Computed properties of Cs2K2BeBi2 (R3m)

Cs2K2BeBi2 was derived from Cs4BeAs2 (R-3m; itself a constructed crystal) by replacing As by Bi, then replacing 50% of the Cs by K in an ordered pattern.

Method
HSE06: hybrid DFT (our DFT code), gave the structure
r2SCAN: meta-GGA DFT (our DFT code), relaxed for itself
r2SCAN+SOC: meta-GGA DFT (our DFT code), relaxed for itself

Computing times, on virtual CPUs of a shared Intel Xeon server
Method | k-points | One run
HSE06 (our DFT code) | 5×5×5 | 2.4 min on 4 CPUs
r2SCAN (our DFT code) | 5×5×5 | 2.7 min on 1 CPU
r2SCAN+SOC (our DFT code) | 5×5×5 | 2.6 min on 2 CPUs
One run is the wall time to compute the 7-atom cell from scratch, at fixed geometry with those k-points, plus any analysis of its bands, orbitals and charges, which differs between methods.

Structure
The crystal is trigonal (R3m). Its primitive cell in JSON:
{"lattice_angstrom": [[-6.3043, 0.0, 0.0], [3.1521, -5.4596, 0.0], [3.1521, 1.8199, 9.8913]], "species": ["Be", "Bi", "Bi", "K", "K", "Cs", "Cs"], "fractional": [[0.9915, 0.9957, 0.9872], [0.1494, 0.0747, 0.2241], [0.833, 0.9165, 0.7496], [0.4255, 0.2127, 0.6382], [0.7484, 0.3742, 0.1226], [0.582, 0.791, 0.373], [0.2702, 0.6351, 0.9053]]}

Properties
Property | HSE06 | r2SCAN | r2SCAN+SOC
Band gap (eV) | 1.08 | 0.97 | 0.59
Formation energy (eV/atom) | −0.329 | −0.400 | −0.385
Volume per atom (Å³) | 48.64 | 48.40 | 48.33
Harmonic-mean electron mass (m_e) | n/a | 0.254 | 0.248
Harmonic-mean hole mass (m_e) | n/a | n/a | 1.64

HLE16 in the program VASP disagrees on the band gap, giving 1.61 eV.

Stability
At 0 K, HSE06 finds no imaginary vibration at the zone centre, though PBEsol in our DFT code finds a vibration that is very soft or unstable. Its HSE06 energy of mixing from Cs4BeBi2 and K4BeBi2 in the R-3m structure is +16 meV/atom.